Relaxed crystal structures

LaAl3 (Pm-3m), relaxed in r2SCAN:
{"group": "Pm-3m", "cell": {"a": 4.44}, "sites": [["La", "1a", 0, 0, 0], ["Al", "3c", 0, 0.5, 0.5]]}

La2NH (R-3m), relaxed in r2SCAN:
{"group": "R-3m", "cell": {"a": 3.699, "c": 18.708}, "sites": [["N", "3a", 0, 0, 0], ["H", "3b", 0, 0, 0.5], ["La", "6c", 0, 0, 0.2585]]}

LaAgSn2 (P4/mmm), relaxed in r2SCAN:
{"group": "P4/mmm", "cell": {"a": 4.739, "c": 4.616}, "sites": [["La", "1a", 0, 0, 0], ["Ag", "1c", 0.5, 0.5, 0], ["Sn", "2e", 0, 0.5, 0.5]]}
